Relaxed surfaces of YCu2P2 (P-3m1)

Miller indices refer to the conventional cell with roughly a = 3.9 Å, c = 6.4 Å. A slab's termination, or an adsorbate's site, needn't be the most stable one. Unless it was free, the lattice is the bulk crystal's, which may come from another functional.

A (01-11) slab (6 Cu, 6 P and 3 Y atoms), relaxed in RPBE:
15
Lattice="3.9564 0 0 -1.9782 7.3068 0 0 0 23.195" pbc="T T F"
Cu 1.977 4.261 8.216
P -0.001 5.377 8.257
Y 0.001 0.03 8.64
P 1.976 2.019 8.737
Cu -0.002 3.136 9.465
Cu -0.001 5.743 10.63
P 1.978 6.864 11.381
Y 1.978 1.607 11.598
P 0 3.657 11.814
Cu 1.979 4.777 12.565
Cu 0.002 0.078 13.73
P 1.98 1.194 14.458
Y -0.001 3.183 14.555
P 1.979 5.143 14.938
Cu 0.001 6.26 14.979

A (01-11) slab with H added as an adsorbate (12 Cu, 1 H, 12 P and 6 Y atoms), relaxed in RPBE with the first 18 atoms held:
31
Lattice="1.9782 7.3068 0 -7.9128 0 0 0 0 23.195" pbc="T T F"
Cu -5.936 4.261 6.966
Cu -1.979 4.261 6.966
P -3.957 5.377 7.007
P -0.001 5.377 7.007
Y -3.956 0.03 7.39
Y 0.001 0.03 7.39
P -5.936 2.019 7.487
P -1.98 2.019 7.487
Cu -3.958 3.136 8.215
Cu -0.002 3.136 8.215
Cu -3.957 5.743 9.38
Cu -0.001 5.743 9.38
P -5.935 6.864 10.131
P -1.978 6.864 10.131
Y -5.935 1.607 10.348
Y -1.978 1.607 10.348
P -3.956 3.657 10.564
P 0 3.657 10.564
Cu -5.935 4.708 10.852
Cu -1.977 4.806 11.319
Cu -3.955 0.112 12.458
Cu 0.001 0.148 12.489
P -5.932 1.225 13.211
P -1.979 1.219 13.218
Y -3.941 3.185 13.29
Y -0.019 3.191 13.295
Cu -3.943 6.264 13.625
Cu -0.016 6.26 13.631
P -1.98 5.133 13.697
P -5.933 5.2 13.983
H -5.933 5.394 15.41

A (01-11) slab with H added as an adsorbate (12 Cu, 1 H, 12 P and 6 Y atoms), relaxed in RPBE with the first 18 atoms held:
31
Lattice="1.9782 7.3068 0 -7.9128 0 0 0 0 23.195" pbc="T T F"
Cu -5.936 4.261 6.966
Cu -1.979 4.261 6.966
P -3.957 5.377 7.007
P -0.001 5.377 7.007
Y -3.956 0.03 7.39
Y 0.001 0.03 7.39
P -5.936 2.019 7.487
P -1.98 2.019 7.487
Cu -3.958 3.136 8.215
Cu -0.002 3.136 8.215
Cu -3.957 5.743 9.38
Cu -0.001 5.743 9.38
P -5.935 6.864 10.131
P -1.978 6.864 10.131
Y -5.935 1.607 10.348
Y -1.978 1.607 10.348
P -3.956 3.657 10.564
P 0 3.657 10.564
Cu -1.977 4.731 11.263
Cu -5.934 4.787 11.317
Cu -3.955 0.313 12.386
Cu -0.001 0.133 12.458
P -5.939 1.256 13.237
P -1.972 1.263 13.229
Y 0.027 3.226 13.278
Y -3.982 3.25 13.291
P -1.979 5.26 13.642
P -5.937 5.196 13.688
Cu -3.964 6.327 13.73
Cu 0.004 6.327 13.719
H -1.977 4.172 14.663

A (01-11) slab with CH3 added as an adsorbate (1 C, 12 Cu, 3 H, 12 P and 6 Y atoms), relaxed in RPBE with the first 18 atoms held:
34
Lattice="1.9782 7.3068 0 -7.9128 0 0 0 0 23.195" pbc="T T F"
Cu -5.936 4.261 6.966
Cu -1.979 4.261 6.966
P -3.957 5.377 7.007
P -0.001 5.377 7.007
Y -3.956 0.03 7.39
Y 0.001 0.03 7.39
P -5.936 2.019 7.487
P -1.98 2.019 7.487
Cu -3.958 3.136 8.215
Cu -0.002 3.136 8.215
Cu -3.957 5.743 9.38
Cu -0.001 5.743 9.38
P -5.935 6.864 10.131
P -1.978 6.864 10.131
Y -5.935 1.607 10.348
Y -1.978 1.607 10.348
P -3.956 3.657 10.564
P 0 3.657 10.564
Cu -1.978 4.716 10.889
Cu -5.934 4.808 11.325
Cu -3.955 0.143 12.479
Cu 0.002 0.094 12.466
P -5.935 1.199 13.218
P -1.975 1.201 13.213
Y -3.97 3.179 13.289
Y 0.01 3.167 13.283
Cu -3.948 6.218 13.566
Cu -0.011 6.215 13.552
P -5.935 5.121 13.706
P -1.977 5.177 14.1
C -1.971 5.468 15.981
H -1.944 6.545 16.188
H -2.876 5.044 16.435
H -1.089 5 16.436

A (01-11) slab (12 Cu, 12 P and 6 Y atoms), relaxed in RPBE with the first 18 atoms held:
30
Lattice="1.9782 7.3068 0 -7.9128 0 0 0 0 23.195" pbc="T T F"
Cu -5.936 4.261 6.966
Cu -1.979 4.261 6.966
P -3.957 5.377 7.007
P -0.001 5.377 7.007
Y -3.956 0.03 7.39
Y 0.001 0.03 7.39
P -5.936 2.019 7.487
P -1.98 2.019 7.487
Cu -3.958 3.136 8.215
Cu -0.002 3.136 8.215
Cu -3.957 5.743 9.38
Cu -0.001 5.743 9.38
P -5.935 6.864 10.131
P -1.978 6.864 10.131
Y -5.935 1.607 10.348
Y -1.978 1.607 10.348
P -3.956 3.657 10.564
P 0 3.657 10.564
Cu -5.935 4.775 11.315
Cu -1.979 4.775 11.315
Cu -3.955 0.082 12.48
Cu 0.001 0.082 12.48
P -5.933 1.195 13.209
P -1.977 1.195 13.209
Y -3.958 3.185 13.305
Y -0.002 3.185 13.305
P -5.935 5.143 13.686
P -1.978 5.143 13.686
Cu -3.957 6.26 13.728
Cu 0 6.26 13.729
